Relaxed surfaces of Ni3Ga2Al (P-6m2)

Miller indices refer to the conventional cell with roughly a = 4.9 Å, c = 4.0 Å. A slab's termination, or an adsorbate's site, needn't be the most stable one. Unless it was free, the lattice is the bulk crystal's, which may come from another functional.

A (10-10) slab (2 Al, 4 Ga and 6 Ni atoms), relaxed in RPBE with the first 6 atoms held:
12
Lattice="4.0642 0 0 0 5.01 0 0 0 21.2113" pbc="T T F"
Ga 2.032 2.505 5.941
Ni 0 1.28 6.516
Ni 0 3.73 6.516
Al 2.032 0 7.12
Ni 0 0 8.629
Ga 0 2.505 8.633
Ga 2.032 0 10.071
Ni 0 1.263 10.797
Ni 0 3.747 10.797
Al 2.032 2.505 11.576
Ga 0 0 12.945
Ni 0 2.505 12.937

A (10-10) slab with CO added as an adsorbate (4 Al, 1 C, 8 Ga, 12 Ni and 1 O atoms), relaxed in RPBE with the first 12 atoms held:
26
Lattice="4.0642 5.01 0 -4.0642 5.01 0 0 0 21.2113" pbc="T T F"
Ga -2.032 2.505 5.941
Ga 2.032 2.505 5.941
Ni 0 1.28 6.516
Ni 0 3.73 6.516
Ni 0 6.29 6.516
Ni 0 8.74 6.516
Al -2.032 5.01 7.12
Al 2.032 5.01 7.12
Ni 0 0 8.629
Ga 0 2.505 8.633
Ni 0 5.01 8.629
Ga 0 7.515 8.633
Ga -2.032 5.01 10.082
Ga 2.032 5.01 10.082
Ni 0 1.279 10.807
Ni 0 3.731 10.807
Ni 0 6.282 10.779
Ni 0 8.748 10.779
Al -2.028 7.515 11.573
Al 2.029 7.515 11.575
Ga 0 5.023 12.89
Ni 0 7.515 12.942
Ga 0 10.007 12.89
Ni 0.003 2.505 13.038
C 0.014 2.505 14.813
O 0.023 2.505 15.973
